Relaxed surfaces of TaPdAg (P4/nmm)

Miller indices refer to the conventional cell with roughly a = 3.2 Å, c = 9.9 Å. A slab's termination, or an adsorbate's site, needn't be the most stable one. Unless it was free, the lattice is the bulk crystal's, which may come from another functional.

A (001) slab (4 Ag, 4 Pd and 4 Ta atoms), relaxed in r2SCAN:
12
Lattice="3.2664 0 0 0 3.2664 0 0 0 32.1195" pbc="T T F"
Ag 0.817 0.817 7.487
Pd 2.45 2.45 9.092
Ta 0.817 0.817 10.501
Ta 2.45 2.45 12.237
Pd 0.817 0.817 13.63
Ag 2.45 2.45 15.276
Ag 0.817 0.817 16.844
Pd 2.45 2.45 18.489
Ta 0.817 0.817 19.883
Ta 2.45 2.45 21.619
Pd 0.817 0.817 23.027
Ag 2.45 2.45 24.633
